Relaxed crystal structures

MoSi2 (I4/mmm), relaxed in PBE:
{"group": "I4/mmm", "cell": {"a": 3.217, "c": 7.873}, "sites": [["Mo", "2a", 0, 0, 0], ["Si", "4e", 0, 0, 0.3351]]}

WSi2 (I4/mmm), relaxed in PBE:
{"group": "I4/mmm", "cell": {"a": 3.229, "c": 7.866}, "sites": [["W", "2a", 0, 0, 0], ["Si", "4e", 0, 0, 0.3346]]}

MoGe2 (I4/mmm), relaxed in PBE:
{"group": "I4/mmm", "cell": {"a": 3.337, "c": 8.287}, "sites": [["Mo", "2a", 0, 0, 0], ["Ge", "4e", 0, 0, 0.3383]]}

TaNi2 (I4/mmm), relaxed in PBE:
{"group": "I4/mmm", "cell": {"a": 3.175, "c": 7.898}, "sites": [["Ta", "2a", 0, 0, 0], ["Ni", "4e", 0, 0, 0.3339]]}

Ni2Be (I4/mmm), relaxed in PBE:
{"group": "I4/mmm", "cell": {"a": 2.526, "c": 8.969}, "sites": [["Be", "2a", 0, 0, 0], ["Ni", "4e", 0, 0, 0.3483]]}

NiBe2 (I4/mmm), relaxed in PBE:
{"group": "I4/mmm", "cell": {"a": 2.621, "c": 7.533}, "sites": [["Ni", "2a", 0, 0, 0], ["Be", "4e", 0, 0, 0.3313]]}

CrSi2 (I4/mmm), relaxed in PBE:
{"group": "I4/mmm", "cell": {"a": 3.081, "c": 7.53}, "sites": [["Cr", "2a", 0, 0, 0], ["Si", "4e", 0, 0, 0.3369]]}

CoBe2 (I4/mmm), relaxed in PBE:
{"group": "I4/mmm", "cell": {"a": 2.629, "c": 7.333}, "sites": [["Co", "2a", 0, 0, 0], ["Be", "4e", 0, 0, 0.336]]}

Ni2Si (I4/mmm), relaxed in PBE:
{"group": "I4/mmm", "cell": {"a": 2.791, "c": 8.482}, "sites": [["Si", "2a", 0, 0, 0], ["Ni", "4e", 0, 0, 0.3485]]}
